Relaxed structures from a DFT study of these cases:
- Ti on Ga's site with added H near the interface of amorphous Al2O3 on amorphous InGa3Zn2O8
- Ti on Ga's site near the interface of amorphous Al2O3 on amorphous InGa3Zn2O8

They can include metastable forms and reference structures, such as a clean host or a free molecule. Learned potentials proposed many of the starting structures, and made any amorphous part.

A periodic cell (Al52Ga29In10O158TiZn20, net moment 1 μB), relaxed in HSE06:
270
Lattice="11 0 0 0 11 0 0 0 25.3497" pbc="T T T"
Ga 8.367 3.932 0.224
O 7.865 9.352 0.22
O 0.272 9.894 0.274
In 2.524 3.891 0.407
Zn 7.537 0.294 0.692
Zn 3.585 0.673 0.665
O 5.611 7.188 0.712
Ga 5.536 5.23 0.941
Ga 9.58 9.07 0.926
Ga 3.435 7.329 0.974
O 3.682 5.462 1.113
O 8.95 5.483 1.144
O 5.787 3.171 1.195
In 10.978 6.181 1.231
O 1.509 7.71 1.167
O 8.976 2.849 1.598
O 0.339 0.985 1.733
O 2.968 2.294 1.667
Zn 10.924 2.872 1.658
O 3.279 10.116 1.739
Zn 1.437 9.685 1.882
O 8.98 10.526 2.141
O 6.281 0.331 2.182
O 0.75 4.472 2.332
O 9.879 7.784 2.328
Ga 6.044 2.074 2.607
O 3.929 7.814 2.741
O 5.987 5.499 2.773
Zn 8.309 6.393 2.777
Ga 10.29 0.371 3.129
O 7.252 7.986 3.098
Zn 8.675 3.642 3.289
Ga 5.613 7.278 3.292
Ga 2.826 2.004 3.449
Ga 3.85 9.867 3.449
In 7.29 9.993 3.468
O 0.376 9.828 3.589
O 7.278 2.404 3.939
O 4.654 2.516 3.852
Zn 4.789 4.552 3.904
O 0.964 6.721 3.88
Ga 10.721 8.066 3.959
O 2.866 0.344 4.134
Ga 1.272 4.812 4.068
O 10.001 1.816 4.279
O 8.686 5.212 4.31
Zn 2.82 7.122 4.291
O 5.421 9.747 4.381
O 1.761 2.945 4.564
O 3.113 5.192 4.661
O 2.962 8.904 5.014
O 8.625 10.644 4.957
O 5.127 7.202 5.119
Zn 1.603 10.318 5.115
Ga 8.305 1.486 5.219
Ga 5.479 2.419 5.559
O 5.906 4.223 5.612
O 10.054 8.003 5.639
O 0.536 4.689 5.81
Zn 10.697 2.907 5.852
Ga 4.624 8.83 5.953
O 6.645 1.13 6.131
In 7.811 4.951 6.221
Zn 4.818 5.843 6.389
O 8.761 2.822 6.499
In 2.445 3.846 6.508
Zn 10.759 6.315 6.601
O 4.039 2.412 6.73
In 9.118 9.539 6.709
O 0.609 10.275 6.715
O 4.555 10.403 6.993
O 7.102 9.134 7.225
O 0.95 2.466 7.434
Ga 6.324 10.782 7.4
O 9.211 5.677 7.475
O 1.336 7.043 7.499
O 6.34 5.986 7.601
O 3.651 5.065 7.726
Zn 1.501 0.61 7.75
O 4.245 8.005 7.768
Ga 0.87 8.739 7.799
O 8.83 0.221 8.097
Ga 4.433 1.879 8.438
In 8.038 2.19 8.485
O 10.124 8.83 8.48
O 6.115 1.136 8.708
Zn 2.897 6.688 8.677
Ga 3.88 9.733 8.664
In 6.214 7.775 8.761
O 3.14 0.685 8.861
Ga 5.455 4.781 8.893
O 7.128 3.965 9.02
O 2.07 9.43 8.959
Ga 0.349 2.723 9.203
Zn 8.8 5.132 9.261
O 9.636 3.199 9.546
O 4.472 3.259 9.64
O 5.507 9.661 9.618
O 0.248 0.847 9.672
O 1.592 3.918 9.825
Ga 9.581 10.929 9.803
O 4.963 6.24 9.93
Ga 9.541 7.879 9.938
O 7.832 7.227 9.954
Zn 1.919 0.008 10.344
O 10.182 6.231 10.339
Zn 6.286 0.228 10.575
O 8.213 1.007 10.576
O 2.284 6.852 10.738
Ga 3.054 3.286 10.812
O 9.783 9.462 10.996
In 0.806 5.368 11.226
O 2.994 9.803 11.357
O 2.41 1.695 11.501
In 9.144 2.611 11.684
Ti 4.338 6.431 11.725
Zn 7.77 6.338 11.774
O 3.414 4.611 12.028
Ga 2.208 8.308 11.955
O 5.315 1.024 12.072
O 10.97 3.548 12.072
O 8.171 4.481 12.138
O 6.02 7.058 12.378
Zn 3.667 0.166 12.546
O 10.279 1.064 12.822
Ga 1.06 1.521 12.808
Ga 9.849 9.104 12.858
O 8.486 7.859 12.982
O 0.616 8.317 12.994
O 3.456 7.519 13.095
O 0.684 5.64 13.324
Ga 6.182 1.866 13.419
O 1.965 0.05 13.534
O 8.025 2.125 13.614
Ga 6.738 8.293 13.568
O 5.982 3.678 13.682
Zn 4.115 4.18 13.741
Al 0.136 4.059 13.832
Al 7.821 4.099 13.83
O 6.574 10.08 13.813
O 1.347 2.786 14.051
Al 0.727 7.064 14.293
O 9.72 10.031 14.445
Ga 9.445 0.952 14.585
O 9.53 4.039 14.597
O 7.498 5.62 14.789
Al 3.74 7.531 14.909
O 4.21 5.724 15.037
O 5.523 1.382 15.134
O 5.794 7.632 15.116
O 3.407 9.34 15.146
Al 2.038 10.49 15.175
O 2.09 6.822 15.329
O 10.344 7.296 15.322
Al 6.484 10.871 15.351
O 3.311 3.45 15.508
Al 5.887 5.807 15.633
Al 8.786 6.505 15.724
Al 1.495 2.524 15.825
O 8.083 0.399 15.921
O 10.556 1.919 15.883
O 0.839 4.297 15.905
Al 2.546 5.135 15.869
Al 9.984 9.005 15.942
O 2.326 0.974 16.066
O 8.305 8.229 16.103
O 0.706 9.67 16.053
Al 4.814 2.726 16.17
Al 9.864 3.587 16.382
O 5.858 4.144 16.487
O 5.779 9.816 16.548
Al 6.639 8.228 16.749
Al 4.113 9.385 16.784
O 9.046 5.204 16.931
O 8.163 2.896 16.966
O 4.083 7.66 17.009
O 6.742 6.387 17.183
Al 7.38 4.443 17.363
Al 8.052 1.236 17.485
O 2.651 5.306 17.615
O 4.392 1.969 17.669
O 2.946 10.222 17.673
O 1.626 2.584 17.781
Al 1.197 9.642 17.786
Al 2.765 1.053 17.924
Al 2.921 6.98 18.146
O 10.274 9.137 18.121
O 10.41 3.496 18.201
O 1.477 7.977 18.246
O 6.627 0.636 18.337
Al 1.267 4.353 18.339
O 9.453 0.845 18.488
Al 0.014 1.829 18.54
O 6.926 8.544 18.479
O 0.975 0.235 18.591
O 0.209 5.754 18.599
Al 7.336 6.843 18.939
Al 9.553 5.082 18.955
Al 10.833 7.459 18.964
O 7.597 4.801 19.085
O 9.081 6.883 19.089
Al 5.228 1.572 19.212
Al 9.554 10.278 19.345
Al 6.467 10.075 19.397
O 4.801 9.375 19.63
O 3.488 0.96 19.672
O 3.55 6.807 19.766
O 6.055 2.924 20.136
O 1.969 4.263 20.069
O 6.048 6.451 20.099
O 8.059 10.104 20.22
O 0.564 1.918 20.253
Al 1.073 0.171 20.48
Al 6.233 4.711 20.529
O 5.803 0.476 20.623
Al 4.992 7.85 20.618
O 2.188 9.761 20.593
O 9.87 4.715 20.677
O 0.269 7.514 20.683
Al 3.865 10.488 20.667
Al 3.03 5.508 20.816
O 10.529 10.345 20.777
Al 1.398 3.05 21.245
O 4.452 4.607 21.391
Al 6.662 1.827 21.481
Al 0.13 5.84 21.53
Al 1.813 8.163 21.529
O 6.334 8.626 21.575
O 1.887 6.264 21.918
O 3.679 8.208 21.871
Al 7.702 9.587 21.879
O 8.337 2.355 21.975
O 7.271 4.885 22.034
Al 8.959 4.227 22.146
O 1.093 0.416 22.274
O 2.769 2.457 22.256
O 0.499 3.995 22.393
O 4 10.939 22.474
Al 10.713 10.187 22.589
Al 4.218 3.392 22.659
O 9.184 9.063 22.71
O 7.195 0.108 22.841
O 5.707 2.456 22.843
O 9.866 6.041 22.765
Al 2.567 0.828 23.038
O 0.902 8.839 23.034
Al 6.651 5.772 23.442
O 5.085 6.407 23.427
Al 8.525 1.367 23.459
Al 9.325 7.482 23.54
Al 4.29 7.923 23.471
Al 5.464 10.812 23.506
O 10.024 0.479 23.869
O 9.321 3.776 23.941
O 7.655 7.117 24.024
Al 0.086 3.968 24.065
O 5.465 9.151 24.128
O 4.109 3.483 24.418
O 2.962 8.03 24.627
O 2.148 0.552 24.689
Al 5.763 2.584 24.766
O 6.695 4.59 24.831
Al 1.126 8.395 24.773
O 5.168 0.858 24.893
O 7.581 1.903 24.863
O 0.971 5.148 25.007
O 10.34 7.705 24.981
O 0.558 2.592 25.066
Al 6.648 8.192 25.05
Al 0.439 0.75 25.217

A periodic cell (Al52Ga29HIn10O158TiZn20), relaxed in r2SCAN:
271
Lattice="11 0 0 0 11 0 0 0 25.3497" pbc="T T T"
Ga 8.358 3.889 0.238
O 7.867 9.366 0.227
O 0.28 9.899 0.283
In 2.506 3.893 0.441
Zn 7.573 0.322 0.706
Zn 3.604 0.663 0.677
O 5.62 7.186 0.761
Ga 9.585 9.073 0.928
Ga 5.534 5.219 0.966
Ga 3.422 7.333 1.006
O 5.788 3.17 1.215
O 8.947 5.447 1.158
O 3.678 5.463 1.154
In 10.975 6.177 1.238
O 1.504 7.718 1.192
O 8.966 2.798 1.619
O 2.991 2.276 1.672
Zn 10.911 2.858 1.699
O 3.295 10.084 1.717
O 0.36 0.977 1.767
Zn 1.443 9.7 1.898
O 8.988 10.536 2.137
O 6.273 0.317 2.16
O 0.79 4.451 2.31
O 9.864 7.774 2.325
Ga 6.024 2.054 2.618
O 5.998 5.476 2.806
Zn 8.303 6.36 2.783
O 3.919 7.805 2.781
O 7.266 7.961 3.123
Ga 10.291 0.357 3.162
Zn 8.676 3.6 3.31
Ga 5.617 7.261 3.303
Ga 3.849 9.832 3.443
Ga 2.813 1.984 3.451
In 7.292 9.984 3.458
O 0.383 9.811 3.6
O 4.64 2.49 3.87
Zn 4.791 4.522 3.922
O 0.971 6.706 3.868
Ga 10.72 8.05 3.95
O 7.256 2.372 3.966
O 2.851 0.313 4.115
Ga 1.273 4.8 4.061
O 9.985 1.832 4.276
O 8.707 5.182 4.313
Zn 2.814 7.117 4.353
O 5.424 9.763 4.379
O 1.739 2.926 4.562
O 3.116 5.18 4.679
O 8.667 10.631 4.932
O 5.147 7.205 5.142
O 2.977 8.895 5.056
Zn 1.613 10.305 5.131
Ga 8.296 1.458 5.244
Ga 5.492 2.369 5.573
O 5.896 4.189 5.634
O 10.036 7.966 5.622
Zn 10.707 2.895 5.827
O 0.524 4.686 5.805
Ga 4.679 8.85 5.967
O 6.657 1.085 6.186
In 7.809 4.944 6.226
Zn 4.804 5.836 6.383
O 8.776 2.813 6.503
In 2.444 3.852 6.513
Zn 10.746 6.305 6.582
O 4.014 2.391 6.715
In 9.064 9.486 6.686
O 0.576 10.281 6.701
O 4.537 10.411 7.008
O 7.031 9.072 7.141
O 0.948 2.46 7.419
O 1.342 7.039 7.434
O 9.206 5.702 7.49
Ga 6.316 10.739 7.532
O 6.337 5.968 7.586
Zn 1.511 0.606 7.702
O 3.651 5.078 7.741
O 4.231 7.991 7.826
Ga 0.859 8.732 7.766
O 8.726 0.152 8.11
Ga 4.396 1.87 8.429
O 10.109 8.799 8.442
In 8.03 2.182 8.464
O 6.096 1.204 8.729
Zn 2.854 6.696 8.67
Ga 3.85 9.729 8.678
In 6.193 7.752 8.762
O 3.101 0.68 8.862
Ga 5.47 4.729 8.856
O 7.156 3.966 9.025
O 2.033 9.414 8.964
Ga 0.356 2.733 9.187
Zn 8.81 5.107 9.261
O 9.642 3.206 9.535
O 5.59 9.769 9.489
O 4.467 3.255 9.627
O 0.201 0.859 9.653
O 1.592 3.951 9.794
Ga 9.543 10.929 9.8
Ga 9.531 7.888 9.917
O 5.081 6.126 9.977
O 7.801 7.306 9.987
Zn 1.837 0.034 10.326
O 10.117 6.224 10.369
Zn 6.274 0.288 10.58
O 8.193 1.023 10.576
O 2.234 6.854 10.661
Ga 3.065 3.352 10.803
H 4.278 8.051 10.91
O 9.799 9.469 10.974
In 0.791 5.384 11.213
O 2.949 9.905 11.339
O 2.404 1.758 11.476
In 9.139 2.623 11.67
Zn 7.84 6.342 11.739
Ti 4.427 6.544 11.667
Ga 2.272 8.326 11.866
O 3.467 4.702 11.997
O 5.295 1.068 12.062
O 10.979 3.551 12.073
O 8.175 4.496 12.129
O 6.03 6.987 12.427
Zn 3.625 0.262 12.524
O 10.262 1.067 12.796
Ga 1.035 1.577 12.766
Ga 9.884 9.121 12.834
O 0.652 8.345 12.946
O 8.502 7.863 12.957
O 3.431 7.485 13.082
O 0.69 5.662 13.31
Ga 6.167 1.908 13.406
O 1.938 0.103 13.513
O 8.015 2.153 13.613
Ga 6.779 8.299 13.585
O 5.967 3.72 13.673
Zn 4.088 4.218 13.726
Al 0.147 4.088 13.845
Al 7.818 4.122 13.823
O 6.592 10.088 13.782
O 1.361 2.809 14.036
Al 0.752 7.104 14.255
O 9.723 10.038 14.426
Ga 9.448 0.96 14.57
O 9.528 4.065 14.588
O 7.499 5.649 14.774
Al 3.737 7.548 14.89
O 4.208 5.744 15.036
O 5.522 1.399 15.12
O 5.794 7.652 15.099
O 3.402 9.362 15.119
Al 2.031 10.516 15.141
O 2.087 6.851 15.329
O 10.361 7.319 15.292
Al 6.489 10.889 15.321
O 3.308 3.47 15.499
Al 5.887 5.822 15.627
Al 8.811 6.514 15.696
Al 1.508 2.537 15.81
O 8.089 0.405 15.908
O 10.561 1.932 15.867
O 0.833 4.317 15.879
Al 2.54 5.161 15.863
Al 9.989 9.021 15.934
O 0.711 9.693 16.041
O 2.337 0.986 16.056
O 8.305 8.236 16.078
Al 4.813 2.743 16.158
Al 9.865 3.602 16.374
O 5.862 4.159 16.476
O 5.784 9.838 16.525
Al 6.641 8.246 16.74
Al 4.114 9.412 16.758
O 9.045 5.223 16.921
O 8.163 2.908 16.953
O 4.092 7.687 17.002
O 6.729 6.406 17.183
Al 7.379 4.457 17.361
Al 8.054 1.247 17.474
O 2.656 5.324 17.61
O 4.394 1.991 17.662
O 2.963 10.237 17.679
O 1.629 2.603 17.772
Al 1.208 9.661 17.775
Al 2.769 1.069 17.92
Al 2.934 7.002 18.144
O 10.273 9.152 18.109
O 10.407 3.507 18.195
O 1.483 7.994 18.238
O 6.625 0.654 18.328
Al 1.279 4.367 18.349
O 9.45 0.853 18.487
Al 0.012 1.841 18.54
O 6.941 8.575 18.466
O 0.983 0.25 18.586
O 0.213 5.768 18.591
Al 7.338 6.868 18.933
Al 9.555 5.094 18.955
Al 10.839 7.474 18.959
O 7.604 4.814 19.083
O 9.084 6.901 19.09
Al 5.228 1.599 19.209
Al 9.546 10.282 19.347
Al 6.471 10.102 19.383
O 3.489 0.984 19.674
O 4.818 9.385 19.653
O 3.548 6.825 19.771
O 6.058 2.946 20.133
O 1.973 4.271 20.074
O 6.051 6.472 20.095
O 8.052 10.11 20.232
O 0.561 1.93 20.254
Al 1.078 0.181 20.48
Al 6.237 4.731 20.53
O 5.803 0.496 20.621
Al 4.995 7.861 20.64
O 2.201 9.774 20.596
O 9.877 4.726 20.675
O 0.276 7.529 20.681
Al 3.877 10.514 20.672
Al 3.031 5.522 20.822
O 10.532 10.351 20.776
Al 1.397 3.057 21.255
O 4.457 4.629 21.396
Al 6.657 1.848 21.485
Al 0.129 5.856 21.537
Al 1.821 8.176 21.536
O 6.335 8.608 21.625
O 1.885 6.269 21.931
O 3.681 8.203 21.892
Al 7.7 9.588 21.895
O 8.34 2.361 21.975
O 7.276 4.898 22.037
Al 8.966 4.234 22.151
O 1.099 0.429 22.278
O 2.775 2.47 22.262
O 0.489 3.992 22.404
O 4.008 10.945 22.485
Al 10.718 10.195 22.595
Al 4.214 3.42 22.675
O 9.188 9.068 22.72
O 5.709 2.486 22.849
O 9.859 6.049 22.767
O 7.193 0.111 22.858
O 0.911 8.85 23.041
Al 2.574 0.84 23.051
Al 8.529 1.371 23.463
Al 6.654 5.768 23.461
O 5.079 6.391 23.462
Al 4.288 7.912 23.493
Al 5.465 10.801 23.531
Al 9.317 7.485 23.553
O 10.029 0.485 23.881
O 9.319 3.778 23.95
Al 0.085 3.971 24.081
O 7.652 7.114 24.056
O 5.454 9.144 24.163
O 4.101 3.497 24.438
O 2.957 8.018 24.643
O 2.155 0.56 24.704
Al 5.757 2.602 24.774
O 6.689 4.575 24.84
Al 1.13 8.395 24.784
O 5.17 0.872 24.897
O 7.586 1.922 24.87
O 0.973 5.172 24.997
O 10.341 7.705 24.988
O 0.552 2.6 25.097
Al 6.647 8.194 25.085
Al 0.447 0.754 25.24

A periodic cell (Al52Ga29HIn10O158TiZn20, charge +1, net moment 1 μB), relaxed in r2SCAN:
271
Lattice="11 0 0 0 11 0 0 0 25.3497" pbc="T T T"
Ga 8.361 3.886 0.217
O 7.867 9.375 0.229
O 0.286 9.903 0.285
In 2.511 3.901 0.43
Zn 7.561 0.324 0.69
Zn 3.602 0.678 0.671
O 5.61 7.199 0.745
Ga 5.542 5.226 0.936
Ga 9.591 9.086 0.919
Ga 3.441 7.339 0.993
O 8.955 5.445 1.144
O 5.792 3.181 1.197
O 3.687 5.466 1.163
In 10.984 6.185 1.233
O 1.519 7.721 1.192
O 8.976 2.804 1.607
O 2.991 2.288 1.67
Zn 10.921 2.873 1.683
O 3.294 10.108 1.726
O 0.384 0.994 1.755
Zn 1.448 9.684 1.899
O 9.002 10.549 2.139
O 6.274 0.334 2.159
O 0.794 4.463 2.313
O 9.87 7.79 2.32
Ga 6.035 2.074 2.601
Zn 8.313 6.402 2.742
O 6.018 5.485 2.774
O 3.935 7.824 2.777
Ga 10.322 0.373 3.135
O 7.265 7.989 3.091
Zn 8.658 3.682 3.247
Ga 5.631 7.262 3.28
Ga 2.805 1.992 3.445
Ga 3.863 9.874 3.44
In 7.304 10.003 3.438
O 0.388 9.819 3.611
O 4.638 2.522 3.843
Zn 4.749 4.554 3.837
O 7.272 2.43 3.937
O 0.955 6.719 3.866
Ga 10.705 8.061 3.957
O 2.856 0.332 4.145
Ga 1.267 4.819 4.064
O 10.027 1.811 4.291
O 8.738 5.237 4.282
Zn 2.793 7.141 4.291
O 5.434 9.804 4.392
O 1.754 2.952 4.57
O 3.122 5.219 4.678
O 8.59 10.658 4.978
O 5.228 7.217 5.143
O 2.98 8.895 5.057
Zn 1.61 10.307 5.144
Ga 8.332 1.522 5.199
Ga 5.491 2.465 5.53
O 5.901 4.267 5.568
O 10.049 7.984 5.646
Zn 10.714 2.924 5.829
O 0.53 4.715 5.815
Ga 4.676 8.835 5.915
O 6.683 1.223 6.167
In 7.825 4.979 6.173
Zn 4.799 5.817 6.336
O 8.778 2.889 6.478
In 2.448 3.851 6.511
Zn 10.735 6.311 6.601
O 4.054 2.415 6.717
In 9.145 9.553 6.698
O 0.593 10.235 6.74
O 4.615 10.403 6.987
O 7.104 9.148 7.325
Ga 6.394 10.831 7.328
O 0.943 2.504 7.448
O 9.151 5.775 7.498
O 6.301 5.943 7.616
O 1.302 7.012 7.56
Zn 1.391 0.64 7.745
O 3.67 5.071 7.746
O 4.247 8.02 7.798
Ga 0.837 8.715 7.855
O 8.834 0.26 8.063
Ga 4.415 1.829 8.409
In 8.042 2.221 8.452
O 10.09 8.879 8.525
Ga 3.782 9.749 8.544
O 6.09 1.057 8.742
Zn 2.885 6.676 8.672
In 6.206 7.729 8.707
O 3.093 0.635 8.806
Ga 5.417 4.742 8.872
O 7.106 3.958 9.101
O 2.042 9.345 9.064
Ga 0.366 2.751 9.227
Zn 8.787 5.106 9.248
O 9.649 3.236 9.549
O 4.469 3.206 9.631
O 0.268 0.848 9.675
Ga 9.589 10.922 9.775
O 1.62 3.961 9.865
O 5.253 9.651 9.884
O 4.893 6.223 9.975
O 7.737 7.322 10.023
Ga 9.47 7.914 9.961
O 10.1 6.252 10.357
Zn 1.948 10.981 10.359
Zn 6.326 0.418 10.627
O 8.221 1.026 10.558
H 4.659 9.472 10.658
Ga 3.074 3.264 10.815
O 2.382 6.842 10.796
O 9.761 9.479 11.022
In 0.734 5.386 11.217
O 3.107 9.788 11.409
O 2.421 1.679 11.496
In 9.145 2.615 11.684
Ti 4.288 6.34 11.727
Zn 7.77 6.305 11.747
O 3.635 4.582 12.04
Ga 2.192 8.337 11.989
O 5.28 1.08 12.102
O 10.984 3.533 12.092
O 8.174 4.484 12.143
O 5.919 6.925 12.39
Zn 3.649 0.224 12.625
O 10.254 1.034 12.81
Ga 1.023 1.518 12.778
Ga 9.804 9.11 12.865
O 8.43 7.832 12.953
O 0.599 8.314 12.991
O 3.474 7.486 13.066
O 0.725 5.638 13.31
Ga 6.187 1.891 13.449
O 1.919 0.018 13.504
O 8.029 2.126 13.627
Ga 6.707 8.248 13.572
O 5.996 3.7 13.703
Zn 4.115 4.102 13.828
Al 7.835 4.109 13.841
O 6.532 10.046 13.774
Al 0.178 4.059 13.877
O 1.399 2.761 14.023
Al 0.715 7.062 14.297
O 9.695 10.009 14.457
Ga 9.437 0.935 14.585
O 9.536 4.047 14.592
O 7.488 5.63 14.784
Al 3.748 7.524 14.918
O 4.196 5.707 15.033
O 5.511 1.366 15.14
O 5.768 7.613 15.1
O 3.402 9.337 15.122
Al 2.018 10.476 15.158
O 2.09 6.835 15.318
O 10.333 7.284 15.324
Al 6.473 10.844 15.324
O 3.312 3.429 15.533
Al 5.878 5.785 15.641
Al 8.778 6.494 15.731
Al 1.504 2.507 15.812
O 0.844 4.3 15.817
O 8.067 0.377 15.91
O 10.56 1.917 15.859
Al 2.533 5.14 15.865
Al 9.969 8.997 15.975
O 0.699 9.656 16.046
O 2.328 0.955 16.051
O 8.283 8.218 16.093
Al 4.814 2.699 16.201
Al 9.835 3.569 16.379
O 5.846 4.128 16.498
O 5.772 9.801 16.531
Al 6.628 8.218 16.761
Al 4.104 9.387 16.775
O 9.026 5.188 16.931
O 8.144 2.873 16.951
O 4.075 7.656 16.995
O 6.719 6.38 17.187
Al 7.366 4.42 17.382
Al 8.029 1.213 17.482
O 2.639 5.301 17.608
O 4.374 1.95 17.688
O 2.942 10.211 17.677
O 1.618 2.588 17.761
Al 1.193 9.635 17.783
Al 2.748 1.039 17.933
Al 2.919 6.977 18.149
O 10.256 9.132 18.099
O 10.397 3.484 18.186
O 1.467 7.967 18.238
O 6.605 0.622 18.336
Al 1.28 4.343 18.373
O 9.441 0.833 18.477
Al 10.998 1.822 18.539
O 6.929 8.544 18.483
O 0.971 0.235 18.578
O 0.207 5.739 18.59
Al 7.332 6.84 18.949
Al 9.549 5.068 18.959
Al 10.831 7.444 18.965
O 7.596 4.787 19.096
O 9.078 6.875 19.082
Al 5.209 1.563 19.233
Al 9.541 10.267 19.346
Al 6.458 10.07 19.407
O 4.794 9.362 19.631
O 3.459 0.95 19.691
O 3.543 6.802 19.768
O 6.046 2.914 20.139
O 1.98 4.251 20.079
O 6.041 6.445 20.099
O 0.558 1.921 20.247
O 8.051 10.106 20.23
Al 1.079 0.17 20.476
Al 6.224 4.703 20.538
O 5.788 0.464 20.631
Al 4.988 7.842 20.626
O 2.18 9.746 20.587
O 9.875 4.708 20.678
O 0.264 7.505 20.684
Al 3.858 10.472 20.68
Al 3.031 5.507 20.831
O 10.531 10.341 20.77
Al 1.399 3.037 21.258
O 4.457 4.613 21.399
Al 6.658 1.813 21.491
Al 0.129 5.833 21.548
Al 1.809 8.16 21.535
O 6.336 8.613 21.584
O 1.887 6.263 21.932
O 3.68 8.206 21.878
Al 7.701 9.585 21.893
O 8.339 2.352 21.962
O 7.271 4.887 22.034
Al 8.953 4.213 22.142
O 1.098 0.422 22.271
O 2.776 2.456 22.263
O 0.506 3.995 22.399
O 3.999 10.927 22.486
Al 10.716 10.19 22.59
Al 4.215 3.404 22.673
O 9.188 9.065 22.719
O 7.194 0.117 22.846
O 5.706 2.466 22.847
O 9.861 6.034 22.779
Al 2.572 0.829 23.046
O 0.907 8.844 23.038
Al 6.656 5.777 23.446
O 5.081 6.399 23.449
Al 8.542 1.382 23.461
Al 4.29 7.92 23.48
Al 5.464 10.808 23.522
Al 9.325 7.481 23.551
O 10.035 0.485 23.879
O 9.324 3.749 23.934
O 7.654 7.122 24.047
Al 0.089 3.976 24.072
O 5.465 9.148 24.141
O 4.108 3.501 24.433
O 2.963 8.028 24.637
O 2.159 0.556 24.699
Al 5.759 2.598 24.765
O 6.698 4.585 24.824
Al 1.136 8.399 24.78
O 5.176 0.868 24.899
O 7.587 1.927 24.864
O 0.975 5.177 24.992
O 10.346 7.71 24.989
O 0.563 2.606 25.086
Al 6.651 8.203 25.074
Al 0.454 0.759 25.231
